Relaxed structures from a DFT study of these cases:
- an O vacancy with added F near the interface of amorphous SiO2 on amorphous InGaZnO4 (model 2)
- an O vacancy near the interface of amorphous SiO2 on amorphous InGaZnO4 (model 2)

They can include metastable forms and reference structures, such as a clean host or a free molecule. Learned potentials proposed many of the starting structures, and made any amorphous part.

A periodic cell (FGa20In20O149Si35Zn20, net moment 1 μB), relaxed in r2SCAN:
245
Lattice="11 0 0 0 11 0 0 0 26.7144" pbc="T T T"
O 7.016 1.498 0.143
In 8.413 5.867 0.126
In 0.021 9.034 0.094
Zn 9.042 1.16 0.221
O 3.538 9.069 0.187
O 7.253 4.004 0.526
Zn 10.71 3.546 0.6
O 6.697 6.978 0.758
O 6.794 9.564 0.944
O 9.754 10.543 0.987
Ga 2.56 10.542 1.11
Zn 5.976 0.31 1.169
Zn 2.679 7.576 1.262
O 9.726 7.781 1.278
Zn 2.347 2.553 1.703
O 3.946 6.22 1.677
O 4.234 0.076 1.809
O 9.543 2.418 1.784
O 1.439 9.197 1.814
O 1.012 4.076 2.003
O 9.069 5.32 2.099
O 1.617 0.859 2.155
In 8.488 9.201 2.259
Zn 10.558 0.715 2.433
Zn 10.688 6.537 2.37
In 7.864 3.42 2.552
In 5.696 6.648 2.587
O 3.542 3.319 2.927
O 1.472 6.83 2.92
O 6.563 1.912 3.237
In 2.807 5.222 3.163
Ga 4.53 10.225 3.449
O 7.451 7.614 3.453
O 8.91 10.787 3.523
O 6.715 5.032 3.613
Ga 1.605 8.576 3.63
O 3.512 8.715 3.682
O 6.329 10.152 3.748
In 0.014 3.582 3.755
Ga 8.461 5.958 3.834
Zn 4.791 2.343 3.973
O 0.124 1.615 4.233
Zn 1.887 0.813 4.253
Ga 7.326 0.631 4.392
O 9.101 4.05 4.378
O 4.396 6.218 4.415
O 10.036 6.726 4.411
O 3.827 0.593 4.474
O 0.885 9.994 4.605
O 1.512 4.606 5.039
Zn 10.055 0.08 5.125
Zn 6.846 8.65 5.096
Ga 5.695 5.095 5.293
Ga 3.679 7.671 5.45
O 1.763 7.747 5.521
O 8.587 1.326 5.595
O 4.544 3.583 5.564
O 4.99 8.968 5.945
Ga 2.731 3.565 6.076
In 0.226 6.291 6.08
O 6.612 6.696 6.089
O 8.247 9.559 6.098
O 6.134 0.927 6.183
O 2.311 1.752 6.248
In 8.991 3.217 6.371
O 7.006 4.192 6.377
Ga 1.043 9.447 6.442
In 4.264 0.02 6.475
O 10.925 10.931 6.918
O 9.51 5.283 7.097
O 3.929 6.649 7.052
Zn 7.819 0.354 7.237
Zn 6.092 2.649 7.198
O 2.646 9.829 7.235
Ga 7.692 5.763 7.288
Ga 0.835 1.453 7.378
O 10.835 2.986 7.373
O 10.828 8.264 7.396
Zn 5.547 7.701 7.459
Ga 9.024 8.803 7.542
O 2.752 4.055 7.839
O 8.012 2.219 8.076
O 1.028 6.053 8.172
Ga 2.92 5.862 8.339
O 8.168 7.374 8.331
O 4.355 0.549 8.541
Zn 10.893 4.483 8.609
Zn 3.279 2.45 8.813
O 8.366 10.096 8.774
O 5.334 3.021 8.922
O 7.101 5.242 9.034
O 5.4 8.705 9.012
O 1.587 1.413 9.058
In 3.509 9.63 9.127
Ga 0.606 7.746 9.175
O 2.515 7.709 9.602
Ga 8.556 2.653 9.753
Ga 5.568 4.592 9.838
Ga 8.665 6.115 9.778
O 4.026 5.635 9.855
O 0.464 9.506 9.945
Zn 9.845 10.552 9.974
O 9.44 4.334 10.07
O 10.276 7.022 10.214
In 7.061 8.95 10.186
In 5.209 1.225 10.344
O 9.886 1.475 10.266
Ga 0.658 1.937 10.533
O 3.651 2.574 10.781
O 7.22 2.002 10.929
O 0.99 3.72 10.976
O 3.474 10.509 11.037
Ga 3.549 7.033 11.139
O 7.83 7.124 11.119
O 6.08 10.518 11.334
Ga 2.744 3.868 11.633
O 8.781 9.728 11.563
O 5.886 4.722 11.704
In 1.541 9.953 11.657
O 5.165 7.824 11.796
O 0.938 0.917 12.017
Zn 10.446 4.455 12.065
In 9.669 7.839 12.183
In 7.699 0.385 12.315
O 2.913 5.627 12.297
O 2.654 8.223 12.393
Zn 6.748 3.251 12.462
In 6.521 6.488 12.618
In 4.443 9.634 12.713
O 8.602 3.562 12.915
O 10.737 6.173 12.855
Zn 1.433 6.881 13.222
O 0.279 8.996 13.279
O 2.993 3.235 13.371
O 6.306 1.703 13.5
O 8.152 7.342 13.747
In 1.565 1.728 13.813
O 10.872 3.008 13.779
O 2.372 10.576 13.843
O 9.064 0.972 13.953
Si 9.338 2.716 14.066
In 3.54 4.968 14.283
O 5.618 10.376 14.261
O 5.36 6.123 14.401
Si 1.122 9.75 14.461
Si 5.715 0.896 14.795
O 8.834 9.483 15.035
O 2.242 6.361 15.148
O 0.139 10.896 15.078
Si 8.216 7.982 15.224
Si 9.538 10.916 15.188
O 4.29 1.445 15.332
O 8.674 2.958 15.533
O 4.103 8.127 15.622
O 1.829 2.348 15.723
Si 5.381 7.138 15.701
O 1.507 8.785 15.68
O 6.703 8.026 15.798
O 6.727 1.183 16.054
Si 2.593 7.667 16.061
Si 3.312 2.348 16.233
O 4.013 3.914 16.203
O 9.084 7.108 16.279
O 9.175 0.6 16.588
Si 8.114 1.829 16.579
O 5.226 6.146 16.966
Si 4.748 4.694 17.474
O 2.592 7.54 17.66
O 3.273 1.966 17.787
Si 8.931 6.556 17.796
O 8.259 5.099 17.894
O 5.991 3.827 17.961
O 8.107 2.455 18.054
O 0.813 0.849 18.495
O 10.37 6.529 18.497
Si 7.49 3.852 18.577
F 7.982 7.563 18.566
O 3.7 4.859 18.661
Si 2.092 1.828 18.881
Si 2.692 7.979 19.218
O 1.49 3.261 19.325
O 9.927 9.828 19.397
O 3.072 9.53 19.457
Si 10.919 0.116 19.655
O 1.294 7.599 19.905
Si 10.963 6.713 19.998
O 3.807 7.106 19.976
O 2.941 1.138 20.08
Si 3.91 5.513 20.141
O 7.505 3.895 20.186
O 9.992 1.231 20.407
O 0.242 5.237 20.614
Si 2.626 10.635 20.576
Si 1.376 4.076 20.724
O 5.388 5.275 20.66
O 1.03 10.536 20.691
Si 9.39 9.117 20.807
O 9.922 7.595 20.867
O 2.777 4.832 21.061
O 7.793 9.155 21.109
Si 6.574 4.484 21.39
O 1.1 2.953 21.847
Si 9.421 0.755 21.863
O 7.799 0.668 21.956
O 9.896 10.172 21.981
O 3.26 10.447 22.014
O 5.887 3.301 22.242
O 7.383 5.52 22.288
Si 7.299 10.137 22.332
O 5.717 9.944 22.418
O 10.043 1.732 22.977
Si 4.436 10.661 23.078
Si 0.51 2.382 23.23
O 4.868 1.179 23.381
O 9.658 5.109 23.433
O 8.743 7.51 23.42
Si 5.322 2.699 23.615
Si 8.273 5.96 23.566
O 7.912 9.893 23.82
O 1.394 1.281 24.039
O 3.973 3.439 24.18
O 0.529 3.588 24.281
O 0.972 6.102 24.285
O 3.903 10.006 24.441
Si 10.81 4.998 24.535
Si 8.882 8.749 24.453
O 6.487 2.878 24.738
O 3.252 7.418 24.81
O 10.353 9.175 24.872
O 7.571 5.687 24.962
Si 2.095 6.441 25.4
Si 4.021 8.724 25.408
O 5.605 8.402 25.462
Si 1.23 1.306 25.669
Si 3.484 3.579 25.718
O 2.781 5.018 25.911
O 8.168 8.27 25.852
O 10.256 4.994 26.076
O 10.802 1.864 26.193
O 2.4 2.415 26.251
O 1.57 10.849 26.263
Si 6.396 2.955 26.362
O 1.333 7.194 26.606
Si 6.732 8.339 26.587
O 4.787 3.219 26.656

A periodic cell (FGa20In20O149Si35Zn20, net moment 1 μB), relaxed in r2SCAN:
245
Lattice="11 0 0 0 11 0 0 0 26.7144" pbc="T T T"
In 8.409 5.883 0.127
In 0.031 9.036 0.094
Zn 9.043 1.155 0.219
O 7.029 1.509 0.155
O 3.532 9.069 0.19
O 7.245 4.019 0.527
Zn 10.706 3.55 0.596
O 6.701 7.01 0.767
O 6.806 9.6 0.961
O 9.763 10.543 0.992
Ga 2.571 10.544 1.113
Zn 6.035 0.374 1.307
Zn 2.682 7.576 1.264
O 9.732 7.775 1.274
Zn 2.349 2.553 1.696
O 3.945 6.216 1.678
O 4.243 0.07 1.82
O 9.546 2.419 1.79
O 1.444 9.199 1.818
O 1.012 4.075 2.001
O 9.065 5.318 2.097
O 1.622 0.86 2.158
In 8.495 9.19 2.258
Zn 10.564 0.711 2.43
Zn 10.689 6.526 2.365
In 7.858 3.414 2.541
In 5.697 6.641 2.585
O 3.548 3.316 2.919
O 1.47 6.825 2.919
O 6.552 1.864 3.186
In 2.804 5.215 3.159
O 7.452 7.602 3.459
Ga 4.518 10.209 3.453
O 8.901 10.776 3.525
O 6.71 5.016 3.608
Ga 1.599 8.569 3.63
In 0.006 3.573 3.745
O 3.506 8.7 3.687
Ga 8.46 5.947 3.833
O 6.318 10.14 3.754
Zn 4.784 2.325 3.966
O 0.119 1.608 4.232
Zn 1.883 0.807 4.253
Ga 7.32 0.615 4.396
O 9.092 4.041 4.373
O 4.394 6.208 4.416
O 10.037 6.714 4.41
O 3.822 0.582 4.479
O 0.88 9.987 4.607
O 1.508 4.596 5.033
Zn 10.052 0.076 5.122
Zn 6.842 8.637 5.098
Ga 5.691 5.084 5.29
O 1.758 7.739 5.524
Ga 3.674 7.661 5.451
O 8.581 1.325 5.588
O 4.543 3.568 5.556
O 4.985 8.959 5.948
Ga 2.728 3.556 6.07
In 0.225 6.282 6.079
O 6.607 6.687 6.088
O 8.238 9.556 6.102
O 6.132 0.923 6.174
O 2.305 1.745 6.246
In 8.989 3.212 6.369
O 7.002 4.184 6.375
Ga 1.038 9.441 6.442
In 4.263 0.01 6.476
O 10.918 10.925 6.917
O 9.506 5.276 7.095
O 3.925 6.641 7.053
Zn 7.818 0.349 7.235
Zn 6.088 2.642 7.196
O 2.64 9.825 7.237
Ga 7.688 5.757 7.286
Ga 0.831 1.447 7.377
O 10.83 2.979 7.375
O 10.823 8.258 7.397
Zn 5.543 7.692 7.461
Ga 9.02 8.798 7.543
O 2.753 4.048 7.832
O 8.008 2.212 8.074
O 1.024 6.046 8.172
Ga 2.916 5.853 8.338
O 8.164 7.368 8.329
O 4.356 0.543 8.539
Zn 10.888 4.478 8.61
Zn 3.276 2.444 8.81
O 8.361 10.091 8.776
O 5.331 3.015 8.92
O 7.095 5.237 9.032
O 5.395 8.697 9.013
O 1.586 1.407 9.057
In 3.506 9.625 9.128
Ga 0.602 7.74 9.175
O 2.51 7.704 9.603
Ga 8.552 2.646 9.752
Ga 5.563 4.587 9.836
Ga 8.659 6.111 9.777
O 4.019 5.627 9.856
O 0.458 9.5 9.947
Zn 9.84 10.548 9.976
O 9.434 4.329 10.069
O 10.271 7.017 10.213
In 7.056 8.946 10.188
In 5.205 1.221 10.344
O 9.885 1.471 10.262
Ga 0.656 1.933 10.531
O 3.647 2.57 10.778
O 7.218 1.996 10.929
O 0.987 3.717 10.973
O 3.471 10.506 11.037
Ga 3.544 7.029 11.139
O 7.826 7.12 11.118
O 6.075 10.514 11.335
Ga 2.741 3.866 11.631
O 8.776 9.725 11.565
O 5.883 4.719 11.702
In 1.538 9.95 11.657
O 5.161 7.821 11.796
O 0.936 0.914 12.016
Zn 10.444 4.451 12.065
In 9.665 7.835 12.182
In 7.692 0.38 12.319
O 2.909 5.624 12.297
O 2.651 8.22 12.394
Zn 6.746 3.249 12.46
In 6.518 6.485 12.618
In 4.438 9.631 12.716
O 8.6 3.561 12.915
O 10.734 6.17 12.854
Zn 1.429 6.877 13.222
O 0.274 8.994 13.278
O 2.991 3.231 13.369
O 6.303 1.703 13.501
O 8.149 7.34 13.747
In 1.562 1.726 13.812
O 10.869 3.005 13.776
O 2.368 10.572 13.843
O 9.06 0.971 13.954
Si 9.336 2.715 14.066
In 3.536 4.964 14.283
O 5.618 10.376 14.26
O 5.356 6.12 14.4
Si 1.117 9.748 14.46
Si 5.713 0.897 14.796
O 8.828 9.484 15.034
O 2.239 6.358 15.148
O 0.135 10.894 15.078
Si 8.213 7.982 15.223
Si 9.534 10.915 15.188
O 4.287 1.443 15.333
O 8.673 2.958 15.533
O 4.099 8.124 15.619
O 1.827 2.348 15.721
Si 5.377 7.136 15.7
O 1.503 8.782 15.678
O 6.699 8.025 15.797
O 6.724 1.185 16.055
Si 2.59 7.664 16.06
Si 3.309 2.348 16.233
O 4.01 3.914 16.203
O 9.082 7.112 16.28
O 9.172 0.6 16.589
Si 8.113 1.831 16.581
O 5.222 6.145 16.966
Si 4.745 4.693 17.475
O 2.589 7.538 17.659
O 3.27 1.967 17.787
Si 8.927 6.56 17.798
O 8.251 5.104 17.892
O 5.988 3.826 17.962
O 8.106 2.459 18.054
O 0.812 0.851 18.497
O 10.365 6.53 18.5
Si 7.488 3.855 18.578
F 7.98 7.568 18.567
O 3.699 4.859 18.663
Si 2.091 1.829 18.884
Si 2.69 7.98 19.216
O 1.489 3.263 19.329
O 9.927 9.83 19.399
O 3.069 9.531 19.453
Si 10.919 0.118 19.658
O 1.292 7.6 19.904
Si 10.96 6.715 20
O 3.805 7.108 19.974
O 2.942 1.139 20.081
Si 3.909 5.515 20.142
O 7.505 3.901 20.187
O 9.993 1.235 20.408
O 0.24 5.239 20.616
Si 2.626 10.635 20.574
Si 1.374 4.079 20.727
O 5.386 5.28 20.664
O 1.03 10.538 20.692
Si 9.39 9.121 20.81
O 9.922 7.598 20.87
O 2.776 4.835 21.063
O 7.793 9.158 21.113
Si 6.574 4.491 21.394
Si 9.42 0.76 21.863
O 1.1 2.958 21.852
O 7.797 0.673 21.951
O 9.897 10.177 21.981
O 3.266 10.442 22.009
O 5.891 3.307 22.246
O 7.385 5.528 22.29
Si 7.3 10.143 22.335
O 5.719 9.942 22.428
O 10.039 1.738 22.978
Si 4.435 10.661 23.079
Si 0.506 2.386 23.233
O 4.867 1.181 23.375
O 9.659 5.125 23.436
O 8.737 7.523 23.426
Si 5.325 2.699 23.616
Si 8.271 5.972 23.569
O 7.919 9.91 23.822
O 1.39 1.285 24.041
O 3.975 3.439 24.182
O 0.52 3.592 24.285
O 0.98 6.104 24.287
O 3.892 10.009 24.44
Si 10.81 5.006 24.538
Si 8.883 8.763 24.459
O 6.489 2.875 24.74
O 3.264 7.418 24.817
O 10.357 9.181 24.874
O 7.569 5.698 24.965
Si 2.102 6.443 25.401
Si 4.023 8.732 25.412
O 5.611 8.43 25.473
Si 1.23 1.307 25.671
Si 3.487 3.58 25.719
O 2.785 5.019 25.913
O 8.168 8.295 25.861
O 10.254 5.003 26.079
O 10.802 1.865 26.196
O 2.399 2.418 26.252
O 1.573 10.852 26.268
Si 6.399 2.957 26.363
O 1.337 7.195 26.606
Si 6.735 8.378 26.602
O 4.789 3.217 26.657

A periodic cell (FGa20In20O149Si35Zn20, net moment 1 μB), relaxed in r2SCAN:
245
Lattice="11 0 0 0 11 0 0 0 26.7144" pbc="T T T"
O 6.98 1.507 0.137
In 8.401 5.868 0.119
In 10.984 9.043 0.062
Zn 9.011 1.172 0.216
O 3.509 9.063 0.164
O 7.222 4.014 0.539
Zn 10.698 3.545 0.599
O 6.674 6.967 0.74
O 6.768 9.549 0.911
O 9.723 10.549 0.968
Zn 5.912 0.269 1.051
Ga 2.528 10.536 1.094
Zn 2.651 7.575 1.248
O 9.697 7.79 1.256
Zn 2.329 2.55 1.71
O 3.93 6.229 1.669
O 4.21 0.073 1.78
O 9.523 2.42 1.772
O 1.413 9.194 1.802
O 1.002 4.078 1.997
O 1.596 0.853 2.141
O 9.065 5.332 2.091
In 8.463 9.221 2.243
Zn 10.537 0.723 2.427
Zn 10.679 6.564 2.352
In 7.863 3.438 2.557
In 5.685 6.661 2.577
O 3.515 3.317 2.945
O 1.461 6.84 2.923
In 2.8 5.231 3.155
O 6.572 1.957 3.277
O 7.443 7.633 3.435
Ga 4.537 10.241 3.428
O 8.912 10.802 3.511
O 6.717 5.058 3.613
Ga 1.605 8.593 3.619
O 3.514 8.731 3.666
O 6.336 10.167 3.732
In 0.021 3.593 3.764
Ga 8.46 5.981 3.822
Zn 4.796 2.362 3.972
Zn 1.888 0.821 4.238
O 0.123 1.623 4.227
Ga 7.329 0.648 4.386
O 9.105 4.069 4.371
O 4.4 6.234 4.405
O 10.031 6.758 4.401
O 3.832 0.605 4.453
O 0.891 10.007 4.605
O 1.521 4.625 5.035
Zn 10.056 0.077 5.123
Zn 6.857 8.67 5.088
Ga 5.701 5.121 5.292
Ga 3.691 7.692 5.433
O 1.775 7.772 5.519
O 8.593 1.326 5.601
O 4.559 3.601 5.566
O 4.994 8.992 5.936
Ga 2.742 3.572 6.062
In 0.24 6.321 6.055
O 6.627 6.732 6.091
O 8.276 9.563 6.078
O 6.139 0.944 6.177
O 2.33 1.757 6.227
In 8.983 3.224 6.354
O 7.013 4.223 6.374
Ga 1.065 9.462 6.446
In 4.264 0.051 6.465
O 10.938 10.938 6.917
O 3.946 6.66 7.032
O 9.528 5.299 7.068
Zn 7.812 0.375 7.241
Zn 6.088 2.675 7.185
O 2.659 9.864 7.247
O 10.851 2.988 7.313
Ga 7.714 5.794 7.273
Ga 0.856 1.458 7.361
O 10.861 8.296 7.441
Zn 5.544 7.732 7.453
Ga 9.057 8.847 7.537
O 2.769 4.056 7.826
O 7.995 2.255 8.077
O 1.058 6.084 8.145
Ga 2.936 5.866 8.313
O 8.239 7.397 8.339
O 4.397 0.584 8.54
Zn 10.925 4.501 8.499
Zn 3.31 2.465 8.821
O 8.367 10.126 8.756
O 5.37 3.043 8.934
O 1.622 1.426 9.038
O 7.101 5.292 9.017
O 5.416 8.718 9.018
In 3.536 9.678 9.137
Ga 0.643 7.764 9.209
O 2.542 7.76 9.608
Ga 8.563 2.678 9.749
Ga 5.573 4.635 9.822
O 4.017 5.655 9.836
Ga 8.668 6.143 9.759
O 9.462 4.366 10.015
Zn 9.845 10.593 9.969
O 9.935 1.518 10.123
O 0.415 9.469 10.082
In 7.076 8.948 10.198
O 10.391 6.868 10.267
In 5.252 1.276 10.356
Ga 0.664 2.04 10.462
O 3.688 2.607 10.8
O 1.104 3.841 10.775
O 7.316 2.081 11.037
O 3.498 10.587 11.03
Ga 3.604 7.085 11.132
O 7.895 7.124 11.131
O 6.104 10.56 11.307
Zn 10.785 5.053 11.504
O 8.762 9.736 11.501
Ga 2.809 3.95 11.599
O 5.827 4.756 11.675
In 1.569 10.099 11.71
O 5.253 7.813 11.791
O 0.874 1.067 11.98
In 9.677 7.949 12.217
O 2.908 5.719 12.271
In 7.673 0.367 12.389
O 2.732 8.336 12.387
Zn 6.651 3.294 12.508
In 6.618 6.425 12.661
In 4.499 9.644 12.664
O 10.791 6.308 12.898
Zn 1.469 7.099 13.279
O 0.313 9.058 13.329
O 2.797 3.361 13.363
O 8.099 4.349 13.371
O 6.184 1.753 13.481
O 10.521 3.15 13.647
O 8.137 7.491 13.742
In 1.289 1.895 13.809
O 2.274 10.757 13.811
O 8.787 0.583 14.041
Si 9.112 3.477 14.211
In 3.482 5.06 14.274
O 5.566 10.411 14.252
O 5.341 6.173 14.408
Si 1.099 9.899 14.506
Si 5.613 0.941 14.774
O 2.242 6.513 15.138
O 0.068 10.995 15.119
O 4.168 1.485 15.277
Si 8.279 7.855 15.309
Si 9.455 10.806 15.266
O 9.086 9.241 15.426
O 8.531 2.982 15.604
O 1.706 2.494 15.683
Si 5.399 7.154 15.734
O 4.163 8.199 15.681
O 1.593 8.96 15.711
O 6.772 7.953 15.9
O 6.589 1.216 16.06
O 9.057 6.717 16.145
Si 2.63 7.793 16.08
Si 3.202 2.407 16.167
O 3.954 3.952 16.176
O 9.065 0.559 16.639
Si 8.007 1.767 16.59
F 10.48 4.684 16.624
O 5.16 6.159 16.981
Si 9.548 5.751 17.328
Si 4.703 4.697 17.463
O 3.161 1.987 17.711
O 2.563 7.594 17.671
O 5.969 3.856 17.932
O 8.316 5.01 18.043
O 8.001 2.366 18.082
O 10.41 6.552 18.407
O 0.73 0.869 18.457
Si 7.439 3.777 18.612
O 3.663 4.835 18.663
Si 2.009 1.849 18.83
Si 2.649 7.996 19.237
O 1.407 3.278 19.294
O 9.866 9.843 19.363
O 3.047 9.538 19.496
Si 10.852 0.133 19.623
Si 10.911 6.72 19.937
O 1.24 7.619 19.913
O 2.88 1.167 20.017
O 3.752 7.095 19.978
Si 3.853 5.5 20.139
O 7.403 3.807 20.217
O 9.929 1.236 20.397
O 0.167 5.245 20.574
Si 2.571 10.679 20.56
Si 1.3 4.081 20.7
O 5.322 5.263 20.685
O 0.974 10.565 20.656
O 9.824 7.583 20.765
Si 9.332 9.12 20.761
O 2.701 4.83 21.046
O 7.731 9.159 21.058
Si 6.5 4.45 21.407
O 1.026 2.953 21.821
O 7.751 0.66 21.947
Si 9.373 0.742 21.851
O 9.841 10.152 21.95
O 3.196 10.553 22.011
O 5.804 3.275 22.258
O 7.334 5.479 22.292
Si 7.237 10.129 22.294
O 5.65 9.956 22.368
O 10.005 1.703 22.974
Si 4.387 10.668 23.071
Si 0.468 2.369 23.214
O 9.624 5.087 23.42
O 8.714 7.486 23.384
O 4.856 1.154 23.465
Si 5.276 2.691 23.647
Si 8.239 5.938 23.553
O 7.846 9.855 23.778
O 1.362 1.276 24.026
O 3.921 3.429 24.196
O 0.497 3.575 24.266
O 0.936 6.089 24.279
Si 8.841 8.732 24.414
O 3.846 9.956 24.4
Si 10.776 4.981 24.522
O 6.448 2.911 24.753
O 3.224 7.379 24.81
O 10.307 9.177 24.837
O 7.552 5.682 24.959
Si 2.052 6.424 25.401
O 5.574 8.387 25.44
Si 3.987 8.696 25.388
Si 1.194 1.298 25.656
Si 3.44 3.57 25.734
O 8.138 8.254 25.819
O 2.723 5.002 25.931
O 10.23 4.98 26.066
O 10.77 1.863 26.181
O 1.529 10.836 26.247
O 2.367 2.394 26.255
Si 6.36 2.972 26.376
O 1.294 7.196 26.598
Si 6.707 8.319 26.558
O 4.747 3.223 26.672

A periodic cell (FGa20In20O149Si35Zn20, charge -1), relaxed in r2SCAN:
245
Lattice="11 0 0 0 11 0 0 0 26.7144" pbc="T T T"
O 6.999 1.526 0.136
In 8.396 5.915 0.129
In 0.003 9.046 0.057
Zn 9.007 1.156 0.204
O 3.493 9.063 0.16
O 7.203 4.048 0.531
Zn 10.678 3.55 0.596
O 6.674 7.041 0.745
O 6.799 9.635 0.939
O 9.745 10.543 0.965
Ga 2.551 10.543 1.094
O 9.704 7.767 1.225
Zn 2.654 7.577 1.254
Zn 6.051 0.42 1.376
Zn 2.32 2.551 1.71
O 3.932 6.224 1.657
O 4.23 0.056 1.792
O 9.508 2.411 1.754
O 1.418 9.199 1.798
O 0.991 4.069 1.991
O 1.602 0.853 2.134
O 9.056 5.325 2.08
In 8.483 9.196 2.241
Zn 10.676 6.542 2.345
Zn 10.538 0.724 2.416
In 7.849 3.425 2.532
In 5.684 6.654 2.57
O 3.553 3.323 2.89
O 1.46 6.832 2.904
O 6.543 1.845 3.142
In 2.804 5.222 3.147
O 7.449 7.611 3.435
Ga 4.51 10.207 3.432
O 8.897 10.789 3.502
O 6.703 5.028 3.595
Ga 1.592 8.58 3.616
O 3.501 8.698 3.659
O 6.316 10.144 3.728
In 0.018 3.595 3.774
Ga 8.456 5.958 3.82
Zn 4.779 2.329 3.948
Zn 1.876 0.81 4.239
O 0.109 1.614 4.203
Ga 7.314 0.617 4.391
O 9.08 4.051 4.351
O 4.398 6.22 4.4
O 10.035 6.736 4.382
O 3.823 0.586 4.452
O 0.878 9.998 4.598
O 1.538 4.615 5.015
Zn 10.047 0.074 5.112
Zn 6.853 8.645 5.088
Ga 5.694 5.105 5.283
Ga 3.683 7.674 5.434
O 4.562 3.57 5.535
O 1.77 7.766 5.51
O 8.583 1.334 5.575
O 4.985 8.979 5.928
Ga 2.747 3.557 6.05
O 6.139 0.941 6.143
In 0.24 6.314 6.051
O 6.62 6.726 6.083
O 8.271 9.562 6.063
O 2.314 1.747 6.203
In 8.976 3.227 6.349
O 7 4.218 6.373
Ga 1.058 9.459 6.441
In 4.265 0.037 6.462
O 10.928 10.939 6.907
O 3.946 6.644 7.032
O 9.514 5.298 7.058
Zn 7.816 0.379 7.232
Zn 6.082 2.663 7.186
O 2.651 9.858 7.243
O 10.854 2.993 7.29
Ga 7.702 5.793 7.273
Ga 0.851 1.458 7.352
O 10.86 8.291 7.433
Zn 5.534 7.726 7.457
Ga 9.057 8.846 7.524
O 2.784 4.043 7.811
O 7.993 2.253 8.066
O 1.06 6.077 8.142
Ga 2.935 5.85 8.314
O 8.233 7.403 8.337
O 4.402 0.581 8.528
Zn 10.916 4.5 8.49
O 8.38 10.135 8.738
Zn 3.322 2.456 8.815
O 5.378 3.031 8.939
O 1.626 1.428 9.024
O 7.09 5.302 9.019
O 5.413 8.721 9.019
In 3.526 9.68 9.138
Ga 0.654 7.767 9.205
O 2.554 7.749 9.606
Ga 8.564 2.682 9.74
Ga 5.573 4.624 9.828
O 4 5.624 9.849
Ga 8.666 6.148 9.757
Zn 9.878 10.594 9.937
O 9.461 4.374 10.003
O 9.944 1.524 10.09
O 0.456 9.481 10.067
In 7.095 8.951 10.179
O 10.397 6.877 10.262
In 5.243 1.258 10.369
Ga 0.668 2.054 10.445
O 3.679 2.602 10.799
O 1.109 3.854 10.761
O 7.337 2.088 11.046
O 3.52 10.605 11.034
Ga 3.605 7.09 11.129
O 7.905 7.127 11.139
O 6.137 10.549 11.322
Zn 10.807 5.091 11.473
O 8.805 9.743 11.475
Ga 2.819 3.973 11.577
O 5.819 4.749 11.686
In 1.584 10.12 11.722
O 5.257 7.789 11.794
O 0.858 1.081 11.967
In 9.686 7.96 12.217
O 2.896 5.739 12.27
In 7.734 0.378 12.364
O 2.743 8.362 12.393
Zn 6.637 3.281 12.514
In 4.543 9.636 12.646
In 6.634 6.416 12.668
O 10.8 6.317 12.897
O 2.793 3.383 13.349
Zn 1.471 7.127 13.278
O 8.059 4.367 13.422
O 0.323 9.065 13.36
O 6.219 1.73 13.497
O 10.477 3.119 13.655
In 1.29 1.92 13.789
O 8.146 7.517 13.752
O 2.236 10.816 13.827
O 8.735 0.455 14.1
Si 9.082 3.479 14.231
In 3.491 5.079 14.257
O 5.517 10.399 14.291
O 5.359 6.172 14.428
Si 1.095 9.925 14.532
Si 5.609 0.931 14.779
O 2.255 6.534 15.138
O 0.049 10.977 15.186
O 4.17 1.52 15.259
Si 8.307 7.811 15.329
Si 9.446 10.742 15.331
O 9.143 9.166 15.54
O 8.523 2.944 15.621
O 1.698 2.519 15.672
O 4.196 8.193 15.721
O 1.644 8.994 15.723
Si 5.424 7.141 15.759
O 6.808 7.92 15.942
O 6.564 1.201 16.087
Si 3.195 2.426 16.15
O 9.065 6.611 16.107
Si 2.653 7.804 16.083
O 3.945 3.969 16.184
Si 7.989 1.735 16.609
O 9.031 0.516 16.688
F 10.499 4.617 16.717
O 5.186 6.148 17.01
Si 9.543 5.708 17.343
Si 4.699 4.693 17.473
O 3.151 1.992 17.694
O 2.563 7.585 17.674
O 5.949 3.832 17.956
O 7.985 2.348 18.099
O 8.3 4.991 18.062
O 0.724 0.876 18.448
O 10.373 6.564 18.41
Si 7.422 3.757 18.626
O 3.658 4.84 18.674
Si 2.004 1.857 18.814
Si 2.642 7.997 19.234
O 1.403 3.283 19.289
O 9.865 9.847 19.362
O 3.041 9.54 19.488
Si 10.848 0.14 19.615
Si 10.898 6.727 19.932
O 1.227 7.626 19.902
O 2.877 1.173 19.999
O 3.738 7.1 19.994
Si 3.847 5.505 20.148
O 7.393 3.801 20.232
O 9.926 1.246 20.386
Si 2.57 10.688 20.547
O 0.162 5.25 20.563
O 0.973 10.575 20.648
Si 1.294 4.084 20.695
O 5.317 5.274 20.697
O 9.822 7.593 20.773
Si 9.329 9.129 20.762
O 2.694 4.832 21.051
O 7.729 9.17 21.058
Si 6.493 4.455 21.418
Si 9.366 0.756 21.839
O 1.014 2.958 21.816
O 7.743 0.673 21.923
O 9.84 10.169 21.943
O 3.205 10.569 21.992
O 5.792 3.278 22.258
O 7.331 5.481 22.303
Si 7.236 10.144 22.293
O 5.651 9.956 22.374
O 9.991 1.718 22.964
Si 4.382 10.669 23.069
Si 0.456 2.379 23.212
O 9.633 5.136 23.418
O 8.682 7.52 23.383
O 4.858 1.153 23.465
Si 8.235 5.965 23.559
Si 5.274 2.69 23.652
O 7.861 9.898 23.772
O 1.351 1.285 24.018
O 3.917 3.428 24.192
O 0.479 3.589 24.256
O 0.959 6.093 24.273
Si 8.838 8.762 24.418
O 3.811 9.949 24.378
Si 10.78 5.005 24.524
O 6.453 2.92 24.745
O 3.262 7.371 24.817
O 10.316 9.176 24.826
O 7.555 5.709 24.966
Si 2.074 6.427 25.399
Si 3.991 8.712 25.392
O 5.587 8.466 25.453
Si 1.193 1.301 25.653
Si 3.443 3.567 25.734
O 8.132 8.315 25.826
O 2.732 5.001 25.928
O 10.227 4.999 26.063
O 10.766 1.864 26.168
O 2.363 2.399 26.243
O 1.538 10.843 26.243
Si 6.368 2.977 26.372
O 1.308 7.202 26.585
Si 6.71 8.413 26.587
O 4.752 3.216 26.66
